Relaxed structures: F-43m BeTe(110) on P21/c Ag2SiS3(001)

6 cells of BeTe(110) on 3 of Ag2SiS3(001), with [1-1-2] along [010]; the film is strained by +1.1% and −4.4% in the plane and +1.3% along its normal. The learned potential PET-MAD placed the film on the substrate, for up to three pairs of terminations. DFT then relaxed up to 6 Å on each side of the interface, with the rest of the substrate held and the rest of the film rigid, and the same atoms of each slab alone.

The interface (48 Ag, 60 Be, 72 S, 24 Si and 60 Te atoms), relaxed in r2SCAN+rVV10:
264
Lattice="0 6.6115 0 -19.7625 0 0 0 0 56" pbc="T T F"
Ag -15.459 3.221 6.632
Ag -8.872 3.221 6.632
Ag -2.284 3.221 6.632
S -13.6 1.689 6.792
S -7.012 1.689 6.792
S -0.425 1.689 6.792
S -17.193 4.848 6.766
S -10.606 4.848 6.766
S -4.018 4.848 6.766
Ag -19.347 3.919 7.633
Ag -12.759 3.919 7.633
Ag -6.172 3.919 7.633
S -16.663 1.187 8.423
S -10.076 1.187 8.423
S -3.489 1.187 8.423
Si -14.486 1.073 8.59
Si -7.899 1.073 8.59
Si -1.311 1.073 8.59
Si -16.528 5.642 8.585
Si -9.94 5.642 8.585
Si -3.353 5.642 8.585
S -14.374 5.536 8.859
S -7.787 5.536 8.859
S -1.2 5.536 8.859
Ag -18.041 2.577 10.007
Ag -11.454 2.577 10.007
Ag -4.866 2.577 10.007
S -17.496 4.996 10.341
S -10.908 4.996 10.341
S -4.321 4.996 10.341
S -13.867 2.011 10.361
S -7.279 2.011 10.361
S -0.692 2.011 10.361
Ag -18.957 0.223 11.53
Ag -12.369 0.223 11.53
Ag -5.782 0.223 11.53
Ag -15.567 3.529 11.499
Ag -8.98 3.529 11.499
Ag -2.392 3.529 11.499
S -17.023 1.676 12.626
S -10.436 1.676 12.626
S -3.848 1.676 12.626
S -14.083 5.317 12.678
S -7.495 5.317 12.678
S -0.908 5.317 12.678
Ag -16.492 5.88 13.158
Ag -9.905 5.88 13.158
Ag -3.317 5.88 13.158
S -13.578 2.176 14.118
S -6.99 2.176 14.118
S -0.403 2.176 14.118
Si -18.006 2.28 14.378
Si -11.419 2.28 14.378
Si -4.831 2.28 14.378
Si -13.468 4.332 14.415
Si -6.88 4.332 14.415
Si -0.293 4.332 14.415
S -17.896 4.436 14.675
S -11.309 4.436 14.675
S -4.722 4.436 14.675
Ag -14.982 0.731 15.635
Ag -8.394 0.731 15.635
Ag -1.807 0.731 15.635
S -17.391 1.294 16.115
S -10.804 1.294 16.115
S -4.216 1.294 16.115
S -14.451 4.935 16.167
S -7.863 4.935 16.167
S -1.276 4.935 16.167
Ag -15.907 3.083 17.294
Ag -9.319 3.083 17.294
Ag -2.732 3.083 17.294
Ag -19.105 6.388 17.263
Ag -12.517 6.388 17.263
Ag -5.93 6.388 17.263
S -13.973 1.629 18.391
S -7.386 1.629 18.391
S -0.798 1.629 18.391
S -17.62 4.6 18.442
S -11.033 4.6 18.442
S -4.446 4.6 18.442
Ag -13.442 4.037 18.922
Ag -6.855 4.037 18.922
Ag -0.268 4.037 18.922
S -17.115 1.13 19.883
S -10.528 1.13 19.883
S -3.94 1.13 19.883
Si -14.956 1.026 20.142
Si -8.369 1.026 20.142
Si -1.782 1.026 20.142
Si -17.006 5.585 20.18
Si -10.418 5.585 20.18
Si -3.83 5.585 20.18
S -14.847 5.482 20.439
S -8.259 5.482 20.439
S -1.672 5.482 20.439
Ag -18.52 2.574 21.399
Ag -11.932 2.574 21.399
Ag -5.344 2.574 21.399
S -14.341 2.011 21.879
S -7.754 2.011 21.879
S -1.167 2.011 21.879
S -17.988 4.982 21.931
S -11.401 4.982 21.931
S -4.814 4.982 21.931
Ag -16.055 3.529 23.027
Ag -9.467 3.529 23.027
Ag -2.88 3.529 23.027
Ag -19.445 0.223 23.058
Ag -12.857 0.223 23.058
Ag -6.27 0.223 23.058
S -17.504 1.69 24.101
S -14.544 5.315 24.146
S -10.908 1.676 24.235
S -4.367 1.702 24.236
S -1.407 5.334 24.158
S -7.979 5.312 24.26
Ag -16.95 5.904 24.548
Ag -3.828 5.883 24.605
Ag -10.407 5.861 24.666
S -14.08 2.212 25.602
S -0.842 2.21 25.63
S -7.465 2.22 25.828
Si -18.442 2.321 25.874
Si -13.987 4.368 25.93
Si -0.736 4.37 25.894
Si -11.943 2.295 25.964
Si -5.295 2.322 26.025
Si -7.353 4.387 26.036
S -18.334 4.486 26.087
S -11.815 4.466 26.207
S -5.173 4.488 26.216
Ag -15.521 0.626 26.923
Ag -2.394 0.614 26.921
Ag -9.115 0.655 27.111
S -17.749 1.473 27.643
S -15.006 4.909 27.664
S -1.645 4.94 27.689
S -11.376 1.455 27.792
S -4.56 1.477 27.807
S -8.241 5.02 27.843
Ag -19.573 6.524 28.085
Ag -6.351 6.522 28.134
Ag -13.037 6.351 28.31
Te -16.061 2.939 30.813
Te -19.369 0.72 30.931
Te -9.429 0.738 30.86
Te -6.186 2.966 30.856
Te -12.686 5.106 30.893
Te -2.925 5.174 30.898
Be -13.78 3.079 31.433
Be -17.056 0.918 31.476
Be -7.152 0.924 31.482
Be -3.911 3.127 31.476
Be -10.395 5.312 31.482
Be -0.642 5.298 31.509
Be -10.232 1.682 32.983
Be -0.406 1.697 33.043
Be -16.822 3.87 32.966
Be -6.938 3.887 32.994
Be -13.533 6.104 32.991
Be -3.671 6.102 33.021
Te -12.694 1.734 33.053
Te -2.844 1.743 33.08
Te -19.288 3.922 33.073
Te -9.387 3.924 33.09
Te -15.988 6.126 33.054
Te -6.116 6.142 33.085
Te -16.005 2.837 35.05
Te -19.298 0.631 35.067
Be -16.843 0.593 35.083
Te -9.423 0.637 35.059
Be -6.971 0.602 35.095
Be -13.554 2.8 35.083
Te -6.125 2.842 35.067
Be -3.679 2.81 35.1
Te -12.712 5.044 35.053
Be -10.26 5.006 35.093
Te -2.829 5.048 35.071
Be -0.38 5.003 35.093
Te -12.707 1.731 37.09
Be -10.257 1.696 37.091
Te -2.825 1.731 37.09
Be -0.376 1.696 37.091
Te -19.294 3.935 37.09
Be -16.844 3.9 37.091
Te -9.413 3.935 37.09
Be -6.963 3.9 37.091
Te -16 6.139 37.09
Be -13.551 6.104 37.091
Te -6.119 6.139 37.09
Be -3.67 6.104 37.091
Te -19.294 0.629 39.111
Be -16.844 0.594 39.112
Te -9.413 0.629 39.111
Be -6.963 0.594 39.112
Te -16 2.833 39.111
Be -13.551 2.798 39.112
Te -6.119 2.833 39.111
Be -3.67 2.798 39.112
Te -12.707 5.037 39.111
Be -10.257 5.002 39.112
Te -2.825 5.037 39.111
Be -0.376 5.002 39.112
Te -12.707 1.731 41.133
Be -10.257 1.696 41.133
Te -2.825 1.731 41.133
Be -0.376 1.696 41.133
Te -19.294 3.935 41.133
Be -16.844 3.9 41.133
Te -9.413 3.935 41.133
Be -6.963 3.9 41.133
Te -16 6.139 41.133
Be -13.551 6.104 41.133
Te -6.119 6.139 41.133
Be -3.67 6.104 41.133
Te -19.294 0.629 43.154
Be -16.844 0.594 43.155
Te -9.413 0.629 43.154
Be -6.963 0.594 43.155
Te -16 2.833 43.154
Be -13.551 2.798 43.155
Te -6.119 2.833 43.154
Be -3.67 2.798 43.155
Te -12.707 5.037 43.154
Be -10.257 5.002 43.155
Te -2.825 5.037 43.154
Be -0.376 5.002 43.155
Be -10.268 1.701 45.144
Be -0.387 1.701 45.144
Be -16.856 3.905 45.144
Be -6.975 3.905 45.144
Be -13.562 6.109 45.144
Be -3.681 6.109 45.144
Te -12.718 1.738 45.181
Te -2.837 1.738 45.181
Te -19.305 3.942 45.181
Te -9.424 3.942 45.181
Te -16.011 6.146 45.181
Te -6.13 6.146 45.181
Te -19.305 0.63 47.156
Te -9.423 0.63 47.156
Te -16.011 2.834 47.156
Te -6.13 2.834 47.156
Te -12.717 5.038 47.156
Te -2.836 5.038 47.156
Be -16.847 0.582 47.256
Be -6.966 0.582 47.256
Be -13.553 2.786 47.256
Be -3.672 2.786 47.256
Be -10.259 4.99 47.256
Be -0.378 4.99 47.256
Be -10.502 2.044 48.72
Be -0.621 2.044 48.72
Be -17.09 4.248 48.72
Be -7.209 4.248 48.72
Be -13.796 6.452 48.72
Be -3.915 6.452 48.72
Te -12.772 1.849 49.377
Te -2.891 1.849 49.377
Te -19.36 4.052 49.377
Te -9.478 4.052 49.377
Te -16.066 6.256 49.377
Te -6.185 6.256 49.377

The strained slab of F-43m BeTe(110) alone (60 Be and 60 Te atoms), relaxed in r2SCAN+rVV10:
120
Lattice="0 6.6115 0 -19.7625 0 0 0 0 32" pbc="T T F"
Te -19.351 0.748 6.749
Te -9.469 0.747 6.747
Te -16.058 2.949 6.747
Te -6.177 2.951 6.745
Te -12.764 5.157 6.746
Te -2.882 5.154 6.745
Be -17.084 0.944 7.406
Be -7.201 0.944 7.402
Be -3.909 3.148 7.402
Be -13.79 3.151 7.404
Be -10.494 5.353 7.405
Be -0.613 5.354 7.406
Be -10.247 1.686 8.869
Be -0.368 1.688 8.87
Be -16.836 3.889 8.868
Be -6.955 3.891 8.867
Be -13.542 6.095 8.867
Be -3.661 6.094 8.867
Te -12.706 1.735 8.965
Te -2.826 1.735 8.964
Te -19.293 3.94 8.967
Te -9.412 3.938 8.966
Te -16.002 6.141 8.965
Te -6.119 6.143 8.965
Te -19.297 0.636 10.943
Te -9.417 0.635 10.944
Te -16.001 2.84 10.943
Te -6.121 2.841 10.942
Te -12.709 5.044 10.944
Te -2.827 5.044 10.944
Be -16.849 0.599 10.978
Be -6.967 0.602 10.977
Be -13.553 2.805 10.978
Be -3.673 2.805 10.976
Be -10.26 5.009 10.979
Be -0.38 5.008 10.978
Te -12.698 1.73 12.968
Be -10.249 1.695 12.968
Te -2.817 1.73 12.968
Be -0.368 1.695 12.968
Te -19.286 3.934 12.968
Be -16.836 3.899 12.968
Te -9.405 3.934 12.968
Be -6.955 3.899 12.968
Te -15.992 6.137 12.968
Be -13.543 6.103 12.968
Te -6.111 6.137 12.968
Be -3.661 6.103 12.968
Te -19.286 0.628 14.989
Be -16.836 0.593 14.99
Te -9.405 0.628 14.989
Be -6.955 0.593 14.99
Te -15.992 2.832 14.989
Be -13.543 2.797 14.99
Te -6.111 2.832 14.989
Be -3.661 2.797 14.99
Te -12.698 5.035 14.989
Be -10.249 5.001 14.99
Te -2.817 5.035 14.989
Be -0.368 5.001 14.99
Te -12.698 1.73 17.011
Be -10.249 1.695 17.011
Te -2.817 1.73 17.011
Be -0.368 1.695 17.011
Te -19.286 3.934 17.011
Be -16.836 3.899 17.011
Te -9.405 3.934 17.011
Be -6.955 3.899 17.011
Te -15.992 6.137 17.011
Be -13.543 6.103 17.011
Te -6.111 6.137 17.011
Be -3.661 6.103 17.011
Te -19.286 0.628 19.032
Be -16.836 0.593 19.033
Te -9.405 0.628 19.032
Be -6.955 0.593 19.033
Te -15.992 2.832 19.032
Be -13.543 2.797 19.033
Te -6.111 2.832 19.032
Be -3.661 2.797 19.033
Te -12.698 5.035 19.032
Be -10.249 5.001 19.033
Te -2.817 5.035 19.032
Be -0.368 5.001 19.033
Be -10.26 1.7 21.021
Be -0.379 1.7 21.021
Be -16.848 3.904 21.021
Be -6.966 3.904 21.021
Be -13.554 6.107 21.021
Be -3.673 6.107 21.021
Te -12.71 1.737 21.058
Te -2.828 1.737 21.058
Te -19.297 3.941 21.058
Te -9.416 3.941 21.058
Te -16.003 6.145 21.058
Te -6.122 6.145 21.058
Te -19.296 0.629 23.034
Te -9.415 0.629 23.034
Te -16.003 2.833 23.034
Te -6.121 2.833 23.034
Te -12.709 5.036 23.034
Te -2.828 5.036 23.034
Be -16.839 0.581 23.134
Be -6.957 0.581 23.134
Be -13.545 2.784 23.134
Be -3.664 2.784 23.134
Be -10.251 4.988 23.134
Be -0.37 4.988 23.134
Be -10.494 2.043 24.598
Be -0.613 2.043 24.598
Be -17.082 4.247 24.598
Be -7.2 4.247 24.598
Be -13.788 6.451 24.598
Be -3.907 6.451 24.598
Te -12.764 1.847 25.255
Te -2.883 1.847 25.255
Te -19.352 4.051 25.255
Te -9.47 4.051 25.255
Te -16.058 6.255 25.255
Te -6.177 6.255 25.255

The interface (48 Ag, 60 Be, 72 S, 24 Si and 60 Te atoms), relaxed in r2SCAN+rVV10:
264
Lattice="0 6.6115 0 -19.7625 0 0 0 0 56" pbc="T T F"
Ag -18.71 6.537 6.64
Ag -12.123 6.537 6.64
Ag -5.535 6.537 6.64
S -13.745 1.668 6.717
S -7.157 1.668 6.717
S -0.57 1.668 6.717
S -17.193 4.672 6.86
S -10.606 4.672 6.86
S -4.018 4.672 6.86
Ag -19.437 3.821 7.647
Ag -12.849 3.821 7.647
Ag -6.262 3.821 7.647
S -16.677 1.165 8.422
S -10.09 1.165 8.422
S -3.502 1.165 8.422
Si -14.516 1.034 8.557
Si -7.928 1.034 8.557
Si -1.341 1.034 8.557
Si -16.562 5.605 8.627
Si -9.975 5.605 8.627
Si -3.387 5.605 8.627
S -14.415 5.491 8.87
S -7.828 5.491 8.87
S -1.24 5.491 8.87
Ag -18.031 2.574 10.012
Ag -11.444 2.574 10.012
Ag -4.856 2.574 10.012
S -13.87 2.005 10.306
S -7.282 2.005 10.306
S -0.695 2.005 10.306
S -17.51 4.991 10.401
S -10.923 4.991 10.401
S -4.335 4.991 10.401
Ag -18.957 0.223 11.53
Ag -12.369 0.223 11.53
Ag -5.782 0.223 11.53
Ag -15.567 3.529 11.499
Ag -8.98 3.529 11.499
Ag -2.392 3.529 11.499
S -17.023 1.676 12.626
S -10.436 1.676 12.626
S -3.848 1.676 12.626
S -14.083 5.317 12.678
S -7.495 5.317 12.678
S -0.908 5.317 12.678
Ag -16.492 5.88 13.158
Ag -9.905 5.88 13.158
Ag -3.317 5.88 13.158
S -13.578 2.176 14.118
S -6.99 2.176 14.118
S -0.403 2.176 14.118
Si -18.006 2.28 14.378
Si -11.419 2.28 14.378
Si -4.831 2.28 14.378
Si -13.468 4.332 14.415
Si -6.88 4.332 14.415
Si -0.293 4.332 14.415
S -17.896 4.436 14.675
S -11.309 4.436 14.675
S -4.722 4.436 14.675
Ag -14.982 0.731 15.635
Ag -8.394 0.731 15.635
Ag -1.807 0.731 15.635
S -17.391 1.294 16.115
S -10.804 1.294 16.115
S -4.216 1.294 16.115
S -14.451 4.935 16.167
S -7.863 4.935 16.167
S -1.276 4.935 16.167
Ag -15.907 3.083 17.294
Ag -9.319 3.083 17.294
Ag -2.732 3.083 17.294
Ag -19.105 6.388 17.263
Ag -12.517 6.388 17.263
Ag -5.93 6.388 17.263
S -13.973 1.629 18.391
S -7.386 1.629 18.391
S -0.798 1.629 18.391
S -17.62 4.6 18.442
S -11.033 4.6 18.442
S -4.446 4.6 18.442
Ag -13.442 4.037 18.922
Ag -6.855 4.037 18.922
Ag -0.268 4.037 18.922
S -17.115 1.13 19.883
S -10.528 1.13 19.883
S -3.94 1.13 19.883
Si -14.956 1.026 20.142
Si -8.369 1.026 20.142
Si -1.782 1.026 20.142
Si -17.006 5.585 20.18
Si -10.418 5.585 20.18
Si -3.83 5.585 20.18
S -14.847 5.482 20.439
S -8.259 5.482 20.439
S -1.672 5.482 20.439
Ag -18.52 2.574 21.399
Ag -11.932 2.574 21.399
Ag -5.344 2.574 21.399
S -14.341 2.011 21.879
S -7.754 2.011 21.879
S -1.167 2.011 21.879
S -17.988 4.982 21.931
S -11.401 4.982 21.931
S -4.814 4.982 21.931
Ag -16.055 3.529 23.028
Ag -9.467 3.529 23.028
Ag -2.88 3.529 23.028
Ag -19.445 0.223 23.059
Ag -12.857 0.223 23.059
Ag -6.27 0.223 23.059
S -17.52 1.685 24.145
S -10.898 1.664 24.085
S -4.333 1.698 24.23
S -14.561 5.332 24.169
S -7.963 5.295 24.197
S -1.398 5.315 24.289
Ag -16.971 5.883 24.605
Ag -10.389 5.861 24.552
Ag -3.83 5.87 24.655
S -14.052 2.207 25.559
S -7.462 2.187 25.711
S -0.843 2.184 25.761
Si -11.896 2.268 25.835
Si -18.437 2.283 25.94
Si -13.906 4.354 25.904
Si -5.31 2.333 25.985
Si -0.733 4.346 26.03
Si -7.419 4.354 25.991
S -11.739 4.427 26.106
S -18.322 4.455 26.175
S -5.245 4.503 26.227
Ag -15.479 0.622 26.942
Ag -9.046 0.616 26.913
Ag -2.442 0.56 27.06
S -11.384 1.247 27.573
S -17.784 1.298 27.673
S -14.701 4.992 27.719
S -8.345 4.981 27.747
S -4.695 1.428 27.787
S -1.504 5.003 27.877
Ag -16.373 3.263 28.135
Ag -3.137 3.263 28.107
Ag -9.872 3.137 28.258
Te -19.606 2.109 30.841
Te -6.359 4.304 30.835
Te -13.002 6.523 30.82
Te -9.627 2.072 30.92
Te -16.312 4.302 30.923
Te -3.103 6.508 30.876
Be -10.727 0.047 31.452
Be -0.818 0.069 31.464
Be -17.335 2.256 31.487
Be -7.324 2.279 31.485
Be -13.994 4.492 31.456
Be -4.092 4.468 31.481
Be -13.76 0.837 32.967
Be -3.87 0.837 32.998
Be -0.592 3.036 32.981
Te -12.931 3.094 33.05
Be -10.479 3.07 33.009
Be -7.155 5.237 32.963
Be -17.102 5.267 33.041
Te -16.226 0.884 33.065
Te -6.318 0.873 33.08
Te -3.039 3.085 33.075
Te -19.535 5.295 33.074
Te -9.625 5.303 33.052
Te -6.354 4.199 35.05
Te -12.94 6.408 35.045
Te -19.527 1.998 35.054
Be -17.079 1.958 35.087
Te -9.645 1.999 35.053
Be -7.19 1.957 35.084
Te -16.232 4.198 35.062
Be -13.779 4.165 35.08
Be -3.902 4.161 35.085
Be -10.488 6.368 35.08
Te -3.057 6.401 35.063
Be -0.612 6.369 35.091
Te -16.227 0.888 37.083
Be -13.777 0.853 37.084
Te -6.346 0.888 37.083
Be -3.896 0.853 37.084
Te -12.933 3.092 37.083
Be -10.484 3.057 37.084
Te -3.052 3.092 37.083
Be -0.603 3.057 37.084
Te -19.521 5.296 37.083
Be -17.071 5.261 37.084
Te -9.64 5.296 37.083
Be -7.19 5.261 37.084
Te -19.521 1.99 39.105
Be -17.071 1.955 39.105
Te -9.64 1.99 39.105
Be -7.19 1.955 39.105
Te -16.227 4.194 39.105
Be -13.777 4.159 39.105
Te -6.346 4.194 39.105
Be -3.896 4.159 39.105
Te -12.933 6.398 39.105
Be -10.484 6.363 39.105
Te -3.052 6.398 39.105
Be -0.603 6.363 39.105
Te -16.227 0.888 41.126
Be -13.777 0.853 41.127
Te -6.346 0.888 41.126
Be -3.896 0.853 41.127
Te -12.933 3.092 41.126
Be -10.484 3.057 41.127
Te -3.052 3.092 41.126
Be -0.603 3.057 41.127
Te -19.521 5.296 41.126
Be -17.071 5.261 41.127
Te -9.64 5.296 41.126
Be -7.19 5.261 41.127
Te -19.521 1.99 43.148
Be -17.071 1.955 43.148
Te -9.64 1.99 43.148
Be -7.19 1.955 43.148
Te -16.227 4.194 43.148
Be -13.777 4.159 43.148
Te -6.346 4.194 43.148
Be -3.896 4.159 43.148
Te -12.933 6.398 43.148
Be -10.484 6.363 43.148
Te -3.052 6.398 43.148
Be -0.603 6.363 43.148
Be -13.789 0.858 45.137
Be -3.908 0.858 45.137
Be -10.495 3.062 45.137
Be -0.614 3.062 45.137
Be -17.083 5.266 45.137
Be -7.202 5.266 45.137
Te -16.238 0.895 45.174
Te -6.357 0.895 45.174
Te -12.944 3.099 45.174
Te -3.063 3.099 45.174
Te -19.532 5.303 45.174
Te -9.651 5.303 45.174
Te -19.531 1.991 47.149
Te -9.65 1.991 47.149
Te -16.238 4.195 47.149
Te -6.356 4.195 47.149
Te -12.944 6.399 47.149
Te -3.063 6.399 47.149
Be -17.074 1.943 47.249
Be -7.192 1.943 47.249
Be -13.78 4.147 47.249
Be -3.899 4.147 47.249
Be -10.486 6.351 47.249
Be -0.605 6.351 47.249
Be -14.023 1.201 48.714
Be -4.142 1.201 48.714
Be -10.729 3.405 48.714
Be -0.848 3.405 48.714
Be -17.317 5.609 48.714
Be -7.435 5.609 48.714
Te -16.293 1.005 49.371
Te -6.411 1.005 49.371
Te -12.999 3.209 49.371
Te -3.118 3.209 49.371
Te -19.587 5.413 49.371
Te -9.705 5.413 49.371
